Relaxed structures: Pm-3m TbZn(110) on F-43m GaSb(110)

3 cells of TbZn(110) on 2 of GaSb(110), with [1-11] along [001]; the film is strained by −0.5% and −0.5% in the plane and +0.5% along its normal. The learned potential PET-MAD placed the film on the substrate, for up to three pairs of terminations. DFT then relaxed up to 6 Å on each side of the interface, with the rest of the substrate held and the rest of the film rigid, and the same atoms of each slab alone.

The interface (22 Ga, 22 Sb, 15 Tb and 15 Zn atoms), relaxed in r2SCAN+rVV10:
74
Lattice="0 6.1097 0 -8.6404 0 0 0 0 48" pbc="T T F"
Sb -6.486 1.736 6.837
Sb -2.166 1.736 6.837
Ga -4.328 0.458 7.617
Ga -0.007 0.458 7.617
Ga -6.476 3.026 9.175
Ga -2.155 3.026 9.175
Sb -8.637 4.568 9.302
Sb -4.317 4.568 9.302
Ga -8.637 0.015 11.445
Ga -4.317 0.015 11.445
Sb -6.477 1.552 11.41
Sb -2.157 1.552 11.41
Ga -6.48 3.055 13.591
Ga -2.16 3.055 13.591
Sb -4.32 4.582 13.591
Sb 0 4.582 13.591
Ga -4.32 0 15.751
Ga 0 0 15.751
Sb -6.48 1.527 15.751
Sb -2.16 1.527 15.751
Ga -6.48 3.055 17.911
Ga -2.16 3.055 17.911
Sb -4.32 4.582 17.911
Sb 0 4.582 17.911
Ga -4.32 0 20.072
Ga 0 0 20.072
Sb -6.48 1.527 20.072
Sb -2.16 1.527 20.072
Ga -6.48 3.055 22.232
Ga -2.16 3.055 22.232
Sb -4.32 4.582 22.232
Sb 0 4.582 22.232
Ga -8.625 0.006 24.397
Ga -4.32 0.004 24.386
Sb -6.473 1.535 24.401
Sb -2.153 1.52 24.367
Ga -2.148 3.09 26.475
Ga -6.456 3.071 26.555
Sb -8.62 4.599 26.576
Sb -4.308 4.612 26.557
Sb -2.174 1.562 28.625
Sb -6.412 1.651 28.828
Ga -4.23 5.946 28.872
Ga -0.063 5.867 28.892
Tb -3.348 3.523 30.915
Tb -6.289 5.484 30.984
Tb -0.333 1.744 31.083
Zn -3.244 0.379 31.295
Zn -0.545 4.841 31.251
Zn -6.152 2.506 31.384
Zn -7.618 0.553 33.443
Zn -4.685 4.582 33.512
Zn -1.913 2.606 33.58
Tb -4.735 1.489 33.667
Tb -7.628 3.639 33.692
Tb -1.856 5.655 33.672
Zn -3.308 0.537 36.116
Tb -0.427 1.555 36.116
Zn -6.188 2.573 36.116
Tb -3.308 3.591 36.116
Zn -0.427 4.61 36.116
Tb -6.188 5.628 36.116
Tb -4.745 1.554 38.613
Tb -7.626 3.591 38.613
Tb -1.865 5.627 38.613
Zn -7.623 0.54 38.693
Zn -1.863 2.576 38.693
Zn -4.743 4.613 38.693
Zn -3.306 0.538 41.067
Zn -6.186 2.575 41.067
Zn -0.426 4.611 41.067
Tb -0.426 1.558 41.156
Tb -3.306 3.594 41.156
Tb -6.186 5.631 41.156

The strained slab of Pm-3m TbZn(110) alone (15 Tb and 15 Zn atoms), relaxed in r2SCAN+rVV10:
30
Lattice="0 6.1097 0 -8.6404 0 0 0 0 24" pbc="T T F"
Tb -0.399 1.577 7.026
Tb -3.279 3.614 7.026
Tb -6.159 5.65 7.026
Zn -3.279 0.558 7.115
Zn -6.159 2.595 7.115
Zn -0.398 4.631 7.115
Zn -7.598 0.559 9.441
Zn -1.838 2.595 9.441
Zn -4.718 4.632 9.441
Tb -4.718 1.576 9.523
Tb -7.598 3.613 9.523
Tb -1.837 5.649 9.523
Zn -3.28 0.557 11.999
Tb -0.4 1.575 11.999
Zn -6.16 2.594 11.999
Tb -3.28 3.612 11.999
Zn -0.4 4.63 11.999
Tb -6.16 5.649 11.999
Tb -4.718 1.575 14.496
Tb -7.598 3.611 14.496
Tb -1.837 5.648 14.496
Zn -7.596 0.56 14.576
Zn -1.835 2.597 14.576
Zn -4.715 4.633 14.576
Zn -3.278 0.559 16.95
Zn -6.159 2.595 16.95
Zn -0.398 4.632 16.95
Tb -0.398 1.578 17.038
Tb -3.278 3.615 17.038
Tb -6.159 5.651 17.038
